Relaxed surfaces of In4Cd3Al (I4/mmm)

Miller indices refer to the conventional cell with roughly a = 6.5 Å, c = 8.8 Å. A slab's termination, or an adsorbate's site, needn't be the most stable one. Unless it was free, the lattice is the bulk crystal's, which may come from another functional.

A (101) slab (3 Al, 9 Cd and 12 In atoms), relaxed in r2SCAN+rVV10 with the first 8 atoms held:
24
Lattice="6.4883 0 0 3.2441 5.4258 0 0 0 27.3819" pbc="T T F"
In 1.622 0.38 12.391
In 4.866 0.38 12.391
Cd 3.244 3.093 12.391
Al 6.488 3.093 12.391
Cd 3.244 1.153 14.991
Cd 6.488 1.153 14.991
In 4.866 3.866 14.991
In 8.11 3.866 14.991
In 4.863 3.957 7.036
In 8.114 3.957 7.036
Cd 6.488 1.232 7.112
Al 3.244 1.24 7.38
In 1.607 2.183 9.794
In 4.881 2.183 9.794
Cd 3.244 4.86 9.759
Cd 6.488 4.851 9.764
In 1.619 2.075 17.594
In 4.869 2.075 17.594
Al 3.244 4.806 17.588
Cd 6.488 4.81 17.624
Cd 3.244 2.99 20.217
In 1.6 0.267 20.275
In 4.888 0.267 20.275
Cd 6.488 3.013 20.298

A (100) slab (4 Al, 12 Cd and 16 In atoms), relaxed in r2SCAN+rVV10 with the first 12 atoms held:
32
Lattice="6.4883 0 0 0 8.6982 0 0 0 27.3565" pbc="T T F"
Cd 0 0 12.056
Cd 3.244 0 12.056
Cd 0 4.349 12.056
Al 3.244 4.349 12.056
In 1.622 2.175 13.678
In 4.866 2.175 13.678
In 1.622 6.524 13.678
In 4.866 6.524 13.678
Al 0 0 15.3
Cd 3.244 0 15.3
Cd 0 4.349 15.3
Cd 3.244 4.349 15.3
In 1.585 2.031 7.375
In 4.903 2.031 7.375
Cd 3.244 4.333 8.735
Cd 0 4.345 8.791
Cd 3.244 8.605 8.847
Al 0 0.088 9.168
In 1.631 6.47 10.249
In 4.857 6.47 10.249
In 1.662 2.219 10.571
In 4.826 2.219 10.571
In 1.582 6.568 16.785
In 4.906 6.568 16.785
In 1.613 2.121 17.107
In 4.875 2.121 17.107
Al 3.244 4.438 18.188
Cd 0 4.256 18.509
Cd 0 8.683 18.621
Cd 3.244 8.694 18.566
In 1.659 6.38 19.982
In 4.829 6.38 19.982

A (213) slab (6 Al, 18 Cd and 24 In atoms), relaxed in r2SCAN+rVV10 with the first 16 atoms held:
48
Lattice="6.3217 0 0 3.3296 14.1209 0 0 0 25.6604" pbc="T T F"
Cd 2.002 4 11.292
In 5.163 4 11.292
Cd 3.667 11.06 11.292
In 6.828 11.06 11.292
Al 3.667 6.588 12.317
In 6.828 6.588 12.317
Cd 5.332 13.649 12.317
In 8.493 13.649 12.317
In 0.506 2.117 13.343
Cd 3.667 2.117 13.343
In 2.171 9.177 13.343
Cd 5.332 9.177 13.343
In 2.171 4.705 14.368
Cd 5.332 4.705 14.368
In 3.836 11.766 14.368
Al 6.997 11.766 14.368
In 1.954 7.81 7.282
Cd 5.116 7.876 7.333
Cd 3.229 0.837 7.406
In 6.384 0.723 7.62
Cd 7.942 12.495 8.018
Cd 4.897 3.31 8.083
In 1.736 3.231 8.304
In 3.609 10.323 8.257
Al 6.739 10.04 8.511
Cd 6.544 5.744 8.869
In 3.436 5.777 9.124
In 5.105 12.841 9.208
Cd 2.122 8.398 10.349
In 3.746 1.348 10.371
In 5.2 8.335 10.416
Al 0.594 1.381 10.477
In 3.941 7.269 15.091
In 2.235 0.213 15.227
Cd 5.348 0.32 15.318
Cd 7.038 7.467 15.397
Al 6.499 3.012 16.518
In 3.44 2.986 16.631
Cd 8.176 10.168 16.577
In 5.016 9.953 16.754
Cd 1.62 5.333 17.455
Cd 3.605 12.57 17.465
In 6.769 12.61 17.515
In 4.905 5.542 17.575
Al 3.006 7.821 17.66
Cd 1.736 1.023 18.151
In 5.072 1.027 18.347
In 6.575 8.013 18.538

A (301) slab (6 Al, 18 Cd and 24 In atoms), relaxed in r2SCAN+rVV10 with the first 16 atoms held:
48
Lattice="6.4883 0 0 3.2441 13.4446 0 0 0 25.9236" pbc="T T F"
In 1.622 4.374 11.388
In 4.866 4.374 11.388
Cd 3.244 11.096 11.388
Cd 6.488 11.096 11.388
Al 3.244 1.872 12.437
Cd 6.488 1.872 12.437
In 4.866 8.595 12.437
In 8.11 8.595 12.437
Cd 3.244 6.093 13.487
Cd 6.488 6.093 13.487
In 4.866 12.815 13.487
In 8.11 12.815 13.487
In 1.622 3.591 14.536
In 4.866 3.591 14.536
Al 3.244 10.313 14.536
Cd 6.488 10.313 14.536
In 1.544 0.551 7.228
In 4.912 0.693 7.198
Cd 3.249 7.483 7.413
Cd 6.38 7.492 7.474
In 4.836 5.049 8.336
Cd 6.578 11.786 8.279
In 1.562 5.155 8.37
Al 3.145 11.917 8.656
Cd 3.163 2.619 8.873
Cd 6.495 2.615 9.145
In 4.811 9.502 9.093
In 8.083 9.347 9.154
In 1.66 0.227 10.431
In 4.794 0.298 10.437
Cd 3.282 6.923 10.448
Al 6.462 6.9 10.505
Cd 3.268 1.122 15.413
Cd 6.504 1.097 15.432
In 4.882 7.778 15.501
In 8.121 7.867 15.494
Al 6.563 5.354 16.559
Cd 3.128 5.364 16.663
In 8.129 11.888 16.698
In 4.858 12.067 16.84
In 1.609 2.894 17.682
In 4.894 3.15 17.684
Cd 3.314 9.523 17.653
Cd 6.427 9.571 17.692
Al 3.363 0.601 18.187
Cd 6.282 0.547 18.375
In 4.909 6.973 18.6
In 8.07 7.146 18.628
